Relaxed surfaces of PdMo13S26 (R3)

Miller indices refer to the conventional cell with roughly a = 11.3 Å, c = 18.4 Å. A slab's termination, or an adsorbate's site, needn't be the most stable one. Unless it was free, the lattice is the bulk crystal's, which may come from another functional.

A (0001) slab (26 Mo, 2 Pd and 52 S atoms), relaxed in r2SCAN+rVV10 with the first 40 atoms held:
80
Lattice="11.4755 0 0 -5.7377 9.9381 0 0 0 25.4483" pbc="T T F"
Mo 0 0 10.168
Mo 8.366 0.764 10.216
Mo 5.295 1.53 10.217
Mo 2.216 2.311 10.216
Mo -0.89 3.068 10.208
Mo 7.503 3.821 10.217
Mo 4.415 4.588 10.217
Mo 1.326 5.348 10.184
Mo -1.769 6.116 10.184
Mo 6.631 6.863 10.216
Mo 3.526 7.633 10.208
Mo 0.443 8.412 10.184
Mo -2.636 9.175 10.208
S 0.436 1.768 11.738
S -0.439 4.86 11.748
S 1.748 7.128 11.748
S -1.309 7.888 11.748
S -4.425 8.677 11.738
S 3.989 9.432 11.738
S 6.612 0.244 11.767
S 3.531 1.023 11.773
S 8.824 2.546 11.773
S 5.738 3.313 11.774
S 2.643 4.09 11.767
S 7.958 5.604 11.767
S 4.858 6.369 11.773
Pd 0 6.625 13.675
S 0 0 15.048
S 8.404 0.768 15.031
S 5.291 1.53 15.021
S 2.201 2.276 15.031
S -0.877 3.053 15.046
S 7.505 3.817 15.021
S 4.418 4.591 15.021
S 1.398 5.278 15.017
S -1.866 6.088 15.017
S 6.608 6.894 15.031
S 3.532 7.652 15.046
S 0.468 8.51 15.017
S -2.655 9.17 15.046
Pd 0 0 7.355
S 0.468 1.885 8.616
S -0.448 4.842 8.64
S 1.768 7.129 8.64
S -1.32 7.905 8.64
S -4.339 8.59 8.616
S 3.871 9.4 8.616
S 6.608 0.27 8.651
S 3.529 1.026 8.666
S 8.822 2.544 8.666
S 5.738 3.313 8.667
S 2.667 4.08 8.651
S 7.938 5.588 8.651
S 4.862 6.368 8.666
Mo 1.765 0.508 16.598
Mo 10.154 1.274 16.598
Mo 7.061 2.038 16.579
Mo 3.972 2.804 16.579
Mo 0.89 3.55 16.597
Mo -2.217 4.319 16.592
Mo 6.18 5.096 16.579
Mo 3.106 5.859 16.592
Mo 0 6.625 16.55
Mo -3.108 7.392 16.597
Mo 5.295 8.156 16.598
Mo 2.218 8.934 16.597
Mo -0.889 9.699 16.592
S 8.383 0.774 18.148
S 5.296 1.537 18.138
S 2.216 2.291 18.148
S 7.496 3.818 18.138
S 4.421 4.583 18.138
S 1.314 5.364 18.116
S -1.749 6.118 18.116
S 6.614 6.873 18.148
S 0.435 8.394 18.116
S 0 0 18.153
S -0.882 3.057 18.152
S 3.532 7.646 18.152
S -2.649 9.174 18.152

A (0001) slab (26 Mo, 2 Pd and 52 S atoms), relaxed in r2SCAN+rVV10 with the first 27 atoms held:
80
Lattice="11.4755 0 0 -5.7377 9.9381 0 0 0 26.0071" pbc="T T F"
Pd 0 6.625 12.332
S 0 0 13.706
S 8.404 0.768 13.688
S 5.291 1.53 13.679
S 2.201 2.276 13.688
S -0.877 3.053 13.704
S 7.505 3.817 13.679
S 4.418 4.591 13.679
S 1.398 5.278 13.675
S -1.866 6.088 13.675
S 6.608 6.894 13.688
S 3.532 7.652 13.704
S 0.468 8.51 13.675
S -2.655 9.17 13.704
Mo 7.063 2.036 15.227
Mo 3.969 2.803 15.227
Mo 6.181 5.099 15.227
Mo 0 6.625 15.211
Mo 1.766 0.508 15.259
Mo 10.153 1.275 15.259
Mo 0.893 3.55 15.258
Mo -2.212 4.321 15.25
Mo 3.102 5.862 15.25
Mo -3.11 7.389 15.258
Mo 5.295 8.155 15.259
Mo 2.216 8.937 15.258
Mo -0.89 9.693 15.25
S 6.622 0.268 7.289
S 3.529 1.022 7.3
S 0.442 1.779 7.301
S 8.825 2.545 7.3
S 5.738 3.313 7.303
S 2.658 4.069 7.289
S -0.443 4.83 7.28
S 7.933 5.601 7.289
S 4.858 6.37 7.3
S 1.777 7.139 7.28
S -1.333 7.907 7.28
S -4.418 8.666 7.301
S 3.976 9.431 7.301
Mo -0.884 3.052 8.847
Mo 1.327 5.349 8.822
Mo -1.769 6.114 8.822
Mo 3.536 7.646 8.847
Mo 0.441 8.413 8.822
Mo -2.652 9.177 8.847
Mo 0 0 8.856
Mo 8.384 0.762 8.852
Mo 5.296 1.528 8.854
Mo 2.205 2.296 8.852
Mo 7.504 3.822 8.854
Mo 4.414 4.588 8.854
Mo 6.624 6.88 8.852
S 6.617 0.244 10.4
S 3.53 1.02 10.407
S 0.441 1.786 10.408
S 8.827 2.547 10.407
S 5.738 3.313 10.409
S 2.64 4.086 10.4
S -0.436 4.86 10.385
S 7.956 5.609 10.4
S 4.857 6.371 10.407
S 1.747 7.13 10.385
S -1.311 7.886 10.385
S -4.412 8.663 10.408
S 3.971 9.428 10.408
S 0 0 16.813
S 8.38 0.778 16.807
S 5.294 1.53 16.81
S 2.222 2.292 16.807
S -0.879 3.057 16.812
S 7.503 3.82 16.81
S 4.415 4.588 16.81
S 1.313 5.365 16.776
S -1.749 6.118 16.776
S 6.612 6.868 16.807
S 3.53 7.648 16.812
S 0.435 8.393 16.776
S -2.651 9.171 16.812
Pd 5.738 3.313 18.331
